Relaxed structures from a DFT study of these cases:
- Nb (Im-3m)
- pseudomorphic Nb on W(110)

They can include metastable forms and reference structures, such as a clean host or a free molecule. Learned potentials proposed many of the starting structures, and made any amorphous part.

Whole layers (NbW8), relaxed in r2SCAN+rVV10 with the first 2 atoms held:
9
Lattice="2.738 0 0 1.8254 2.5814 0 0 0 37.6" pbc="T T F"
W 0 0 2
W 0.913 1.291 4.236
W 4.562 2.581 6.476
W 3.649 1.29 8.711
W 4.56 2.58 10.947
W 3.647 1.289 13.185
W 4.559 2.58 15.415
W 3.645 1.288 17.644
Nb 4.558 2.58 19.915

Whole layers (NbW8), relaxed in PBEsol with the first 2 atoms held:
9
Lattice="2.7319 0 0 1.8212 2.5756 0 0 0 37.5154" pbc="T T F"
W 0 0 1.996
W 0.911 1.288 4.226
W 1.823 2.575 6.459
W 0.913 1.287 8.688
W 1.825 2.575 10.919
W 0.914 1.287 13.154
W 0.003 0 15.379
W 0.912 1.289 17.602
Nb 0.001 0.001 19.854

Whole layers (NbW8), relaxed in rev-vdW-DF2 with the first 2 atoms held:
9
Lattice="2.747 0 0 1.8314 2.5899 0 0 0 37.7237" pbc="T T F"
W 0 0 2.007
W 0.916 1.295 4.249
W 2.747 0.002 6.495
W 3.663 1.298 8.736
W 2.747 0.004 10.979
W 3.662 1.301 13.225
W 2.746 0.007 15.463
W 3.661 1.303 17.699
Nb 2.745 0.008 19.965

Whole layers (NbW8), relaxed in RPBE with the first 2 atoms held:
9
Lattice="2.7691 0 0 1.8461 2.6108 0 0 0 38.0271" pbc="T T F"
W 0 0 2.023
W 0.923 1.305 4.284
W 2.769 0.001 6.548
W 3.693 1.308 8.807
W 2.77 0.003 11.069
W 3.693 1.309 13.332
W 2.769 0.005 15.587
W 3.692 1.31 17.842
Nb 2.769 0.005 20.127

Whole layers (Nb2W8), relaxed in r2SCAN+rVV10 with the first 2 atoms held:
10
Lattice="2.738 0 0 1.8254 2.5814 0 0 0 37.6" pbc="T T F"
W 0 0 2
W 0.913 1.291 4.236
W 2.737 0 6.476
W 3.649 1.291 8.71
W 2.735 0.001 10.949
W 3.647 1.292 13.184
W 2.733 0.003 15.417
W 3.645 1.295 17.639
Nb 2.733 0.008 19.955
Nb 3.647 1.301 22.358

Whole layers (Nb2W8), relaxed in PBEsol with the first 2 atoms held:
10
Lattice="2.7319 0 0 1.8212 2.5756 0 0 0 37.5154" pbc="T T F"
W 0 0 1.995
W 0.911 1.288 4.226
W 1.821 2.575 6.459
W 0.911 1.286 8.687
W 1.822 2.574 10.922
W 0.912 1.285 13.151
W 1.823 2.572 15.381
W 0.912 1.284 17.599
Nb 1.824 2.571 19.901
Nb 0.913 1.282 22.268

Whole layers (Nb2W8), relaxed in rev-vdW-DF2 with the first 2 atoms held:
10
Lattice="2.747 0 0 1.8314 2.5899 0 0 0 37.7237" pbc="T T F"
W 0 0 2.007
W 0.916 1.295 4.249
W 0 0 6.495
W 0.916 1.295 8.736
W 0 0 10.982
W 0.916 1.295 13.224
W 1.832 2.59 15.466
W 0.916 1.294 17.696
Nb 1.831 2.589 20.013
Nb 0.916 1.293 22.398

Whole layers (Nb2W8), relaxed in RPBE with the first 2 atoms held:
10
Lattice="2.7691 0 0 1.8461 2.6108 0 0 0 38.0271" pbc="T T F"
W 0 0 2.023
W 0.923 1.305 4.284
W 2.768 0.001 6.548
W 3.69 1.307 8.806
W 2.767 0.003 11.071
W 3.689 1.309 13.331
W 2.765 0.004 15.59
W 3.687 1.31 17.838
Nb 2.764 0.005 20.176
Nb 3.687 1.311 22.589

Whole layers (Nb3W8), relaxed in r2SCAN+rVV10 with the first 2 atoms held:
11
Lattice="2.738 0 0 1.8254 2.5814 0 0 0 37.6" pbc="T T F"
W 0 0 2
W 0.913 1.291 4.236
W 2.738 0 6.476
W 3.65 1.291 8.71
W 2.737 0.001 10.949
W 3.65 1.292 13.185
W 2.737 0.002 15.418
W 3.649 1.293 17.639
Nb 2.736 0.004 19.962
Nb 3.65 1.297 22.413
Nb 2.738 0.008 24.812

Whole layers (Nb3W8), relaxed in PBEsol with the first 2 atoms held:
11
Lattice="2.7319 0 0 1.8212 2.5756 0 0 0 37.5154" pbc="T T F"
W 0 0 1.995
W 0.911 1.288 4.226
W 2.729 0.002 6.459
W 3.638 1.292 8.687
W 2.725 0.005 10.921
W 3.634 1.295 13.152
W 2.721 0.008 15.381
W 3.631 1.297 17.597
Nb 2.719 0.01 19.905
Nb 3.627 1.297 22.329
Nb 2.715 0.009 24.689

Whole layers (Nb3W8), relaxed in rev-vdW-DF2 with the first 2 atoms held:
11
Lattice="2.747 0 0 1.8314 2.5899 0 0 0 37.7237" pbc="T T F"
W 0 0 2.007
W 0.916 1.295 4.249
W 2.746 0.001 6.495
W 3.66 1.296 8.735
W 2.743 0.002 10.981
W 3.658 1.298 13.224
W 2.741 0.003 15.466
W 3.656 1.299 17.694
Nb 2.739 0.005 20.016
Nb 3.653 1.301 22.456
Nb 2.737 0.006 24.835

Whole layers (Nb3W8), relaxed in RPBE with the first 2 atoms held:
11
Lattice="2.7691 0 0 1.8461 2.6108 0 0 0 38.0271" pbc="T T F"
W 0 0 2.023
W 0.923 1.305 4.284
W 2.769 0.001 6.549
W 3.691 1.307 8.807
W 2.768 0.003 11.072
W 3.69 1.308 13.333
W 2.767 0.003 15.592
W 3.69 1.308 17.839
Nb 2.768 0.002 20.184
Nb 3.692 1.306 22.656
Nb 0.001 0 25.066

Whole layers (NbW8), relaxed in r2SCAN+rVV10 with the first 2 atoms held:
9
Lattice="2.738 0 0 1.8254 2.5814 0 0 0 37.6" pbc="T T F"
W 0 0 2
W 0.913 1.291 4.236
W 2.735 0.001 6.475
W 3.645 1.293 8.711
W 2.73 0.004 10.947
W 3.642 1.297 13.182
W 2.728 0.007 15.403
Nb 3.64 1.298 17.736
W 2.726 0.009 20

Whole layers (NbW8), relaxed in PBEsol with the first 2 atoms held:
9
Lattice="2.7319 0 0 1.8212 2.5756 0 0 0 37.5154" pbc="T T F"
W 0 0 1.996
W 0.911 1.288 4.226
W 1.821 2.575 6.458
W 0.911 1.287 8.688
W 1.821 2.574 10.92
W 0.911 1.286 13.151
W 1.822 2.574 15.366
Nb 0.911 1.286 17.686
W 1.821 2.573 19.93

Whole layers (NbW8), relaxed in rev-vdW-DF2 with the first 2 atoms held:
9
Lattice="2.747 0 0 1.8314 2.5899 0 0 0 37.7237" pbc="T T F"
W 0 0 2.007
W 0.916 1.295 4.249
W 1.831 2.589 6.495
W 0.916 1.294 8.736
W 1.832 2.588 10.981
W 0.916 1.293 13.224
W 1.832 2.588 15.452
Nb 0.916 1.293 17.786
W 1.832 2.587 20.045

Whole layers (NbW8), relaxed in RPBE with the first 2 atoms held:
9
Lattice="2.7691 0 0 1.8461 2.6108 0 0 0 38.0271" pbc="T T F"
W 0 0 2.023
W 0.923 1.305 4.284
W 1.845 2.609 6.547
W 0.922 1.303 8.807
W 1.844 2.607 11.069
W 0.921 1.301 13.329
W 1.844 2.606 15.575
Nb 0.92 1.3 17.932
W 1.843 2.605 20.208
